Relaxed structures: P6/mmm NbAu2(10-10) on Fm-3m Cu(111)

6 cells of NbAu2(10-10) on 13 of Cu(111), with [1-219] along [3-41]; the film is strained by −2.2% and −3.9% in the plane and +2.8% along its normal. The learned potential PET-MAD placed the film on the substrate, for up to three pairs of terminations. DFT then relaxed up to 6 Å on each side of the interface, with the rest of the substrate held and the rest of the film rigid, and the same atoms of each slab alone.

The interface (36 Au, 78 Cu and 18 Nb atoms), relaxed in r2SCAN+rVV10:
132
Lattice="-2.5239 8.7432 0 -6.3098 -6.5574 0 0 0 38.4" pbc="T T F"
Cu -6.309 -3.648 7.616
Cu -3.785 -3.648 7.616
Cu -7.571 -1.462 7.616
Cu -5.047 -1.462 7.616
Cu -2.523 -1.462 7.616
Cu -6.309 0.724 7.616
Cu -3.785 0.724 7.616
Cu -1.261 0.724 7.616
Cu -7.571 2.909 7.616
Cu -5.047 2.909 7.616
Cu -2.523 2.909 7.616
Cu -3.785 5.095 7.616
Cu -2.523 7.281 7.616
Cu -6.31 -5.106 9.644
Cu -5.048 -2.92 9.644
Cu -6.31 -0.734 9.644
Cu -3.786 -0.734 9.644
Cu -1.262 -0.734 9.644
Cu -7.572 1.452 9.644
Cu -5.048 1.452 9.644
Cu -2.524 1.452 9.644
Cu -6.31 3.638 9.644
Cu -3.786 3.638 9.644
Cu -1.262 3.638 9.644
Cu -5.048 5.823 9.644
Cu -2.524 5.823 9.644
Cu -5.043 -4.369 11.676
Cu -6.305 -2.184 11.676
Cu -3.781 -2.184 11.676
Cu -7.567 0.002 11.676
Cu -5.043 0.002 11.676
Cu -2.519 0.002 11.676
Cu -8.829 2.188 11.676
Cu -6.305 2.188 11.676
Cu -3.781 2.188 11.676
Cu -1.257 2.188 11.676
Cu -5.043 4.374 11.676
Cu -2.519 4.374 11.676
Cu -3.781 6.559 11.676
Cu -6.301 -3.648 13.736
Cu -3.788 -3.635 13.747
Cu -5.044 -1.451 13.726
Cu -7.561 -1.425 13.717
Cu -6.308 0.738 13.731
Cu -3.786 0.755 13.711
Cu -7.581 2.922 13.729
Cu -5.065 2.914 13.714
Cu -2.514 2.95 13.702
Cu -3.804 5.105 13.7
Cu -2.549 7.296 13.712
Cu -2.521 -1.449 13.762
Cu -1.258 0.726 13.759
Cu -3.769 -0.635 15.75
Cu -7.622 1.443 15.726
Cu -2.507 1.574 15.714
Cu -3.843 3.649 15.718
Cu -1.202 3.738 15.72
Cu -2.58 5.833 15.712
Cu -6.292 -5.114 15.837
Cu -5.025 -2.876 15.8
Cu -6.245 -0.683 15.796
Cu -5.053 1.469 15.798
Cu -6.328 3.65 15.775
Cu -5.024 5.842 15.801
Cu -1.24 -0.736 15.892
Cu -3.655 -1.988 17.733
Cu -7.657 -0.125 17.668
Cu -2.481 0.248 17.703
Cu -6.461 2.086 17.72
Cu -1.168 2.379 17.733
Cu -2.616 4.309 17.67
Cu -5.011 -4.275 17.891
Cu -6.168 -2.088 17.94
Cu -3.91 2.226 17.879
Cu -5.097 4.352 17.869
Cu -5.051 0.075 18.242
Cu -0.07 0.103 18.299
Cu -3.75 6.525 18.306
Nb -3.521 -3.1 20.031
Nb -2.859 -0.593 20.022
Nb -7.32 0.612 20.014
Nb -2.233 1.967 19.999
Nb -6.636 3.116 20.037
Nb -1.675 4.607 19.987
Au -6.052 -3.801 21.034
Au -5.432 -1.259 21.008
Au -4.757 1.268 21.046
Au -0.347 0.2 21.119
Au -4.133 3.817 21.082
Au -3.523 6.38 21.131
Au -3.237 -1.804 22.643
Au -7.597 -0.725 22.637
Au -2.574 0.739 22.644
Au -6.959 1.824 22.646
Au -1.925 3.285 22.635
Au -6.365 4.383 22.64
Nb -3.832 5.111 23.944
Nb -3.199 7.658 23.942
Nb -6.351 -5.095 23.95
Nb -5.724 -2.541 23.956
Nb -5.092 0.011 23.963
Nb -4.46 2.56 23.951
Au -3.199 -1.813 25.339
Au -7.615 -0.72 25.339
Au -2.567 0.737 25.339
Au -6.984 1.83 25.339
Au -1.937 3.287 25.339
Au -6.353 4.38 25.339
Au -6.039 -3.817 26.71
Au -5.408 -1.267 26.71
Au -0.36 0.191 26.71
Au -4.777 1.284 26.71
Au -4.146 3.834 26.71
Au -3.515 6.384 26.71
Nb -3.516 -3.09 28.104
Nb -2.885 -0.539 28.104
Nb -7.302 0.553 28.104
Nb -2.254 2.011 28.104
Nb -6.671 3.104 28.104
Nb -1.623 4.561 28.104
Au -6.041 -3.816 29.429
Au -5.41 -1.266 29.429
Au -0.363 0.191 29.429
Au -4.779 1.284 29.429
Au -4.149 3.834 29.429
Au -3.518 6.384 29.429
Au -3.201 -1.799 30.865
Au -7.618 -0.706 30.865
Au -2.57 0.751 30.865
Au -6.987 1.844 30.865
Au -1.939 3.301 30.865
Au -6.356 4.394 30.865

The strained slab of P6/mmm NbAu2(10-10) alone (36 Au and 18 Nb atoms), relaxed in r2SCAN+rVV10:
54
Lattice="-2.5239 8.7432 0 -6.3098 -6.5574 0 0 0 24" pbc="T T F"
Nb -3.508 -3.077 6.577
Nb -2.877 -0.527 6.577
Nb -7.294 0.566 6.577
Nb -2.246 2.023 6.577
Nb -6.663 3.116 6.577
Nb -1.615 4.573 6.577
Au -6.032 -3.806 7.554
Au -5.401 -1.256 7.554
Au -0.353 0.202 7.554
Au -4.77 1.295 7.554
Au -4.139 3.845 7.554
Au -3.508 6.395 7.554
Au -3.193 -1.802 9.156
Au -7.61 -0.709 9.156
Au -2.562 0.749 9.156
Au -6.979 1.841 9.156
Au -1.931 3.299 9.156
Au -6.348 4.392 9.156
Nb -6.347 -5.08 10.473
Nb -5.716 -2.53 10.473
Nb -5.085 0.02 10.473
Nb -4.454 2.57 10.473
Nb -3.823 5.12 10.473
Nb -3.192 7.67 10.473
Au -3.192 -1.801 11.861
Au -7.609 -0.708 11.861
Au -2.561 0.749 11.861
Au -6.978 1.842 11.861
Au -1.93 3.299 11.861
Au -6.347 4.392 11.861
Au -6.032 -3.805 13.233
Au -5.401 -1.255 13.233
Au -0.353 0.203 13.233
Au -4.77 1.295 13.233
Au -4.139 3.846 13.233
Au -3.508 6.396 13.233
Nb -3.51 -3.078 14.626
Nb -2.879 -0.528 14.626
Nb -7.296 0.565 14.626
Nb -2.248 2.023 14.626
Nb -6.665 3.115 14.626
Nb -1.617 4.573 14.626
Au -6.035 -3.804 15.951
Au -5.404 -1.254 15.951
Au -0.356 0.203 15.951
Au -4.773 1.296 15.951
Au -4.142 3.846 15.951
Au -3.511 6.396 15.951
Au -3.195 -1.787 17.387
Au -7.611 -0.695 17.387
Au -2.564 0.763 17.387
Au -6.98 1.855 17.387
Au -1.933 3.313 17.387
Au -6.349 4.406 17.387

The interface (36 Au, 78 Cu and 18 Nb atoms), relaxed in r2SCAN+rVV10:
132
Lattice="-2.5239 8.7432 0 -6.3098 -6.5574 0 0 0 38.4" pbc="T T F"
Cu -6.309 -3.648 7.59
Cu -3.785 -3.648 7.59
Cu -7.571 -1.462 7.59
Cu -5.047 -1.462 7.59
Cu -2.523 -1.462 7.59
Cu -6.309 0.724 7.59
Cu -3.785 0.724 7.59
Cu -1.261 0.724 7.59
Cu -7.571 2.909 7.59
Cu -5.047 2.909 7.59
Cu -2.523 2.909 7.59
Cu -3.785 5.095 7.59
Cu -2.523 7.281 7.59
Cu -6.31 -5.106 9.617
Cu -5.048 -2.92 9.617
Cu -6.31 -0.734 9.617
Cu -3.786 -0.734 9.617
Cu -1.262 -0.734 9.617
Cu -7.572 1.452 9.617
Cu -5.048 1.452 9.617
Cu -2.524 1.452 9.617
Cu -6.31 3.638 9.617
Cu -3.786 3.638 9.617
Cu -1.262 3.638 9.617
Cu -5.048 5.823 9.617
Cu -2.524 5.823 9.617
Cu -5.043 -4.369 11.65
Cu -6.305 -2.184 11.65
Cu -3.781 -2.184 11.65
Cu -7.567 0.002 11.65
Cu -5.043 0.002 11.65
Cu -2.519 0.002 11.65
Cu -8.829 2.188 11.65
Cu -6.305 2.188 11.65
Cu -3.781 2.188 11.65
Cu -1.257 2.188 11.65
Cu -5.043 4.374 11.65
Cu -2.519 4.374 11.65
Cu -3.781 6.559 11.65
Cu -6.326 -3.619 13.681
Cu -3.791 -3.64 13.704
Cu -2.548 -1.454 13.694
Cu -7.576 -1.447 13.726
Cu -5.055 -1.431 13.698
Cu -6.314 0.739 13.717
Cu -1.288 0.738 13.682
Cu -3.789 0.754 13.726
Cu -7.567 2.936 13.695
Cu -5.049 2.926 13.706
Cu -2.517 2.929 13.727
Cu -3.789 5.123 13.686
Cu -2.527 7.316 13.691
Cu -6.358 -5.071 15.661
Cu -5.073 -2.879 15.695
Cu -1.324 -0.714 15.715
Cu -7.544 1.526 15.741
Cu -3.775 3.716 15.715
Cu -2.522 5.916 15.715
Cu -6.305 -0.72 15.799
Cu -3.798 -0.689 15.76
Cu -5.059 1.5 15.787
Cu -2.505 1.495 15.819
Cu -1.228 3.647 15.843
Cu -6.251 3.663 15.794
Cu -5.042 5.821 15.757
Cu -5.142 -4.392 17.578
Cu -0.117 0.055 17.618
Cu -3.81 -2.243 17.671
Cu -7.512 0.122 17.747
Cu -3.799 2.395 17.696
Cu -2.502 4.546 17.673
Cu -5.052 0.088 17.822
Cu -3.883 6.609 17.823
Cu -2.545 0.027 17.876
Cu -6.271 2.256 18.005
Cu -6.326 -2.12 18.083
Cu -1.284 2.249 18.305
Cu -5.14 4.449 18.439
Au -4.966 -3.858 19.921
Au -4.34 -1.321 19.901
Au -3.682 1.197 19.887
Au -8.099 2.315 19.9
Au -3.02 3.722 19.931
Au -2.424 6.293 19.892
Nb -6.831 -2.068 21.243
Nb -1.794 -0.621 21.209
Nb -6.215 0.504 21.196
Nb -5.581 3.05 21.207
Nb -4.944 5.571 21.216
Nb -1.155 1.933 21.265
Au -4.942 -3.887 22.613
Au -4.311 -1.335 22.599
Au -3.687 1.214 22.588
Au -8.097 2.304 22.602
Au -3.052 3.763 22.62
Au -2.421 6.314 22.592
Au -7.15 -3.34 24.009
Au -2.102 -1.883 23.998
Au -6.522 -0.788 23.997
Au -1.477 0.666 23.999
Au -5.887 1.76 23.998
Au -5.261 4.311 24.006
Nb -5.259 -5.161 25.365
Nb -4.628 -2.611 25.365
Nb -3.997 -0.061 25.365
Nb -8.414 1.032 25.365
Nb -3.366 2.489 25.365
Nb -2.735 5.039 25.365
Au -7.152 -3.339 26.712
Au -2.104 -1.882 26.712
Au -6.521 -0.789 26.712
Au -1.473 0.668 26.712
Au -5.89 1.761 26.712
Au -5.259 4.311 26.712
Au -4.942 -3.88 28.112
Au -4.311 -1.33 28.112
Au -3.68 1.22 28.112
Au -8.097 2.313 28.112
Au -3.049 3.77 28.112
Au -2.418 6.32 28.112
Nb -6.84 -2.061 29.473
Nb -1.792 -0.604 29.473
Nb -6.209 0.489 29.473
Nb -1.161 1.946 29.473
Nb -5.578 3.039 29.473
Nb -4.947 5.589 29.473
Au -4.946 -3.883 30.882
Au -4.315 -1.333 30.882
Au -3.684 1.217 30.882
Au -8.101 2.31 30.882
Au -3.053 3.767 30.882
Au -2.422 6.317 30.882

The strained slab of P6/mmm NbAu2(10-10) alone (36 Au and 18 Nb atoms), relaxed in r2SCAN+rVV10:
54
Lattice="-2.5239 8.7432 0 -6.3098 -6.5574 0 0 0 25.6" pbc="T T F"
Au -4.936 -3.881 7.235
Au -4.307 -1.331 7.236
Au -3.673 1.219 7.235
Au -8.092 2.312 7.236
Au -3.045 3.77 7.235
Au -2.414 6.32 7.235
Nb -6.83 -2.058 8.678
Nb -1.781 -0.601 8.678
Nb -6.199 0.491 8.678
Nb -1.15 1.949 8.678
Nb -5.568 3.042 8.678
Nb -4.937 5.592 8.678
Au -4.936 -3.88 10.022
Au -4.305 -1.33 10.022
Au -3.674 1.221 10.022
Au -8.091 2.313 10.022
Au -3.044 3.771 10.022
Au -2.412 6.321 10.022
Au -7.145 -3.334 11.442
Au -2.097 -1.877 11.442
Au -6.514 -0.784 11.442
Au -1.466 0.674 11.442
Au -5.883 1.766 11.442
Au -5.252 4.317 11.442
Nb -5.252 -5.156 12.804
Nb -4.621 -2.606 12.804
Nb -3.99 -0.055 12.804
Nb -8.407 1.037 12.804
Nb -3.359 2.495 12.804
Nb -2.728 5.045 12.804
Au -7.144 -3.334 14.152
Au -2.097 -1.877 14.152
Au -6.513 -0.784 14.152
Au -1.466 0.674 14.152
Au -5.882 1.766 14.152
Au -5.251 4.317 14.152
Au -4.935 -3.874 15.552
Au -4.304 -1.324 15.552
Au -3.673 1.226 15.552
Au -8.09 2.319 15.552
Au -3.042 3.776 15.552
Au -2.411 6.326 15.552
Nb -6.832 -2.055 16.912
Nb -1.785 -0.598 16.912
Nb -6.201 0.495 16.912
Nb -1.153 1.952 16.912
Nb -5.57 3.045 16.912
Nb -4.939 5.595 16.912
Au -4.939 -3.878 18.321
Au -4.308 -1.328 18.321
Au -3.677 1.222 18.321
Au -8.094 2.315 18.321
Au -3.046 3.773 18.321
Au -2.415 6.323 18.321

The interface (36 Au, 78 Cu and 18 Nb atoms), relaxed in r2SCAN+rVV10:
132
Lattice="-2.5239 8.7432 0 -6.3098 -6.5574 0 0 0 38.4" pbc="T T F"
Cu -6.309 -3.648 7.652
Cu -3.785 -3.648 7.652
Cu -7.571 -1.462 7.652
Cu -5.047 -1.462 7.652
Cu -2.523 -1.462 7.652
Cu -6.309 0.724 7.652
Cu -3.785 0.724 7.652
Cu -1.261 0.724 7.652
Cu -7.571 2.909 7.652
Cu -5.047 2.909 7.652
Cu -2.523 2.909 7.652
Cu -3.785 5.095 7.652
Cu -2.523 7.281 7.652
Cu -6.31 -5.106 9.679
Cu -5.048 -2.92 9.679
Cu -6.31 -0.734 9.679
Cu -3.786 -0.734 9.679
Cu -1.262 -0.734 9.679
Cu -7.572 1.452 9.679
Cu -5.048 1.452 9.679
Cu -2.524 1.452 9.679
Cu -6.31 3.638 9.679
Cu -3.786 3.638 9.679
Cu -1.262 3.638 9.679
Cu -5.048 5.823 9.679
Cu -2.524 5.823 9.679
Cu -5.043 -4.369 11.711
Cu -6.305 -2.184 11.711
Cu -3.781 -2.184 11.711
Cu -7.567 0.002 11.711
Cu -5.043 0.002 11.711
Cu -2.519 0.002 11.711
Cu -8.829 2.188 11.711
Cu -6.305 2.188 11.711
Cu -3.781 2.188 11.711
Cu -1.257 2.188 11.711
Cu -5.043 4.374 11.711
Cu -2.519 4.374 11.711
Cu -3.781 6.559 11.711
Cu -3.809 0.734 13.741
Cu -2.54 2.933 13.741
Cu -6.321 -3.641 13.754
Cu -3.789 -3.634 13.759
Cu -5.072 -1.456 13.75
Cu -7.586 -1.43 13.754
Cu -2.533 -1.442 13.761
Cu -6.318 0.75 13.775
Cu -1.267 0.738 13.76
Cu -7.572 2.921 13.761
Cu -5.051 2.927 13.784
Cu -3.795 5.109 13.778
Cu -2.536 7.295 13.771
Cu -2.569 1.495 15.739
Cu -1.284 3.691 15.746
Cu -6.279 -5.1 15.809
Cu -5.046 -2.927 15.801
Cu -6.327 -0.691 15.799
Cu -3.836 -0.717 15.78
Cu -1.263 -0.697 15.816
Cu -7.603 1.47 15.832
Cu -5.036 1.483 15.844
Cu -6.316 3.671 15.816
Cu -5.05 5.869 15.801
Cu -3.774 3.653 15.864
Cu -2.547 5.845 15.857
Cu -1.279 2.224 17.64
Cu -6.273 -2.202 17.734
Cu -2.606 0.102 17.705
Cu -3.808 -2.125 17.842
Cu -6.352 2.207 17.785
Cu -5.027 4.453 17.798
Cu -7.601 0.005 17.884
Cu -5.061 0.015 17.889
Cu -3.789 6.637 17.904
Cu -5.04 -4.353 18.042
Cu -0.036 0.048 17.996
Cu -2.512 4.389 17.98
Cu -3.817 2.243 18.105
Au -7.138 -1.705 19.998
Au -1.837 -0.33 19.998
Au -6.336 0.799 19.997
Au -5.784 3.363 19.976
Au -5.165 5.91 20.003
Au -1.397 2.274 20.063
Au -5.457 -4.851 21.438
Au -4.876 -2.288 21.418
Au -4.115 0.227 21.413
Au -8.532 1.322 21.486
Au -3.607 2.806 21.461
Au -2.981 5.36 21.491
Nb -2.301 -1.568 22.762
Nb -6.697 -0.488 22.762
Nb -1.655 0.976 22.764
Nb -6.066 2.065 22.766
Nb -1.051 3.53 22.764
Nb -5.483 4.629 22.763
Au -4.189 0.248 24.149
Au -5.453 -4.854 24.158
Au -4.822 -2.302 24.153
Au -3.56 2.799 24.168
Au -2.929 5.348 24.184
Au -2.298 7.897 24.181
Au -7.029 -1.753 25.57
Au -1.982 -0.296 25.57
Au -6.399 0.797 25.57
Au -1.351 2.254 25.57
Au -5.768 3.347 25.57
Au -5.137 5.897 25.57
Nb -5.14 -3.579 26.911
Nb -4.509 -1.029 26.911
Nb -3.878 1.521 26.911
Nb -8.295 2.614 26.911
Nb -3.247 4.071 26.911
Nb -2.616 6.621 26.911
Au -7.033 -1.757 28.258
Au -1.985 -0.3 28.258
Au -6.402 0.793 28.258
Au -1.354 2.25 28.258
Au -5.771 3.343 28.258
Au -5.14 5.893 28.258
Au -5.458 -4.857 29.883
Au -4.827 -2.307 29.883
Au -4.196 0.243 29.883
Au -3.565 2.793 29.883
Au -2.934 5.343 29.883
Au -2.303 7.893 29.883
Nb -2.304 -1.578 30.814
Nb -6.721 -0.485 30.814
Nb -1.673 0.972 30.814
Nb -6.09 2.065 30.814
Nb -1.042 3.522 30.814
Nb -5.459 4.615 30.814

The strained slab of P6/mmm NbAu2(10-10) alone (36 Au and 18 Nb atoms), relaxed in r2SCAN+rVV10:
54
Lattice="-2.5239 8.7432 0 -6.3098 -6.5574 0 0 0 24" pbc="T T F"
Au -2.296 -1.584 6.639
Au -6.713 -0.491 6.639
Au -1.665 0.966 6.639
Au -6.082 2.059 6.639
Au -1.034 3.516 6.639
Au -5.451 4.609 6.639
Au -5.45 -4.862 7.859
Au -4.82 -2.311 7.859
Au -4.189 0.238 7.859
Au -3.558 2.789 7.859
Au -2.927 5.339 7.859
Au -2.296 7.889 7.859
Nb -2.295 -1.582 9.341
Nb -6.713 -0.489 9.341
Nb -1.665 0.968 9.341
Nb -6.081 2.061 9.341
Nb -1.033 3.518 9.34
Nb -5.45 4.611 9.34
Au -5.45 -4.861 10.657
Au -4.819 -2.311 10.657
Au -4.188 0.239 10.657
Au -3.557 2.789 10.657
Au -2.926 5.339 10.657
Au -2.295 7.889 10.657
Au -7.026 -1.762 12.099
Au -1.979 -0.305 12.099
Au -6.395 0.788 12.099
Au -1.347 2.245 12.099
Au -5.764 3.338 12.099
Au -5.133 5.888 12.099
Nb -5.137 -3.588 13.441
Nb -4.506 -1.038 13.441
Nb -3.875 1.512 13.441
Nb -8.292 2.605 13.441
Nb -3.244 4.063 13.441
Nb -2.613 6.613 13.441
Au -7.03 -1.766 14.788
Au -1.982 -0.308 14.788
Au -6.399 0.784 14.788
Au -1.351 2.242 14.788
Au -5.768 3.335 14.788
Au -5.137 5.885 14.788
Au -5.455 -4.866 16.413
Au -4.824 -2.316 16.413
Au -4.193 0.234 16.413
Au -3.562 2.784 16.413
Au -2.931 5.334 16.413
Au -2.3 7.884 16.413
Nb -2.301 -1.587 17.344
Nb -6.718 -0.494 17.344
Nb -1.67 0.963 17.344
Nb -6.087 2.056 17.344
Nb -1.039 3.513 17.344
Nb -5.456 4.606 17.344
